Relaxed point defects in UCdO4 (P21/c)

Each is one defect in a periodic cell, named by the atoms that it adds and removes. Nearby atoms may have rearranged, and its site needn't be the most stable one. Unless it was free, the lattice is the bulk crystal's, which may come from another functional.

Na in place of one Cd atom (Cd11NaO48U12, charge +1), loosely relaxed in r2SCAN:
72
Lattice="0 -10.313 0 8.2438 -5.1565 -5.7472 1.3507 0 11.4473" pbc="T T T"
O 6.994 -8.886 -4.767
O 7.12 -14.079 -4.64
O 8.298 -11.415 -3.892
O 8.379 -6.385 -3.922
O 5.497 -12.011 -3.574
O 5.558 -6.823 -3.58
U 7.14 -7.745 -2.905
U 7.092 -12.876 -2.843
O 8.615 -13.71 -2.088
O 5.876 -9.182 -1.906
O 5.835 -4.063 -1.852
O 7.143 -11.687 -0.997
O 7.205 -6.606 -1.017
O 4.34 -11.222 -0.665
O 4.387 -6.173 -0.722
Cd 2.973 -2.678 -0.254
Cd 8.906 -7.749 -0.067
U 5.923 -5.205 -0.053
U 5.924 -10.294 -0.021
Cd 2.969 -7.811 -0.009
U 0.076 -0.072 0.024
Cd 8.849 -12.803 0.055
O 1.644 -9.503 0.65
O 7.495 -9.402 0.687
O 1.56 -4.212 0.658
O 7.315 -14.417 0.788
O 4.54 -3.707 0.837
O 4.723 -8.895 1.021
O 6.128 -11.68 1.786
O 5.952 -6.188 1.886
O 9.124 -6.875 2.12
O 9.142 -11.932 2.22
O 3.192 -6.834 2.158
U 5.097 -2.876 2.664
Cd 1.83 -5.17 2.821
Cd 7.753 -10.292 2.851
Na 1.745 -10.215 2.931
U 4.751 -7.726 2.877
Cd 7.853 -5.229 2.867
O 3.572 -11.708 3.007
O 6.335 -8.667 3.499
O 0.477 -3.523 3.537
O 3.838 -4.153 3.633
O 6.63 -13.844 3.719
O 3.503 -9.022 3.988
O 4.505 -11.664 4.154
O 4.914 -6.607 4.759
O 7.961 -11.222 5.031
O 8.071 -6.113 5.042
O 2.102 -6.03 5.009
O 1.946 -11.067 5.19
U 9.578 -10.311 5.697
U 3.524 -10.198 5.728
Cd 6.639 -7.756 5.7
U 3.685 -5.155 5.688
Cd 6.828 -13.018 5.756
O 5.201 -9.433 6.33
O 5.242 -4.198 6.337
O 2.445 -3.665 6.586
O 2.334 -8.761 6.775
O 3.706 -11.411 7.521
O 3.711 -6.241 7.569
Cd 5.485 -10.3 8.531
Cd 5.503 -5.222 8.532
U 2.496 -2.611 8.497
U 2.491 -7.698 8.623
O 4.101 -3.55 9.099
O 4.103 -8.628 9.213
O 1.298 -4.059 9.548
O 1.335 -9.214 9.623
O 2.62 -1.523 10.345
O 2.585 -6.621 10.503
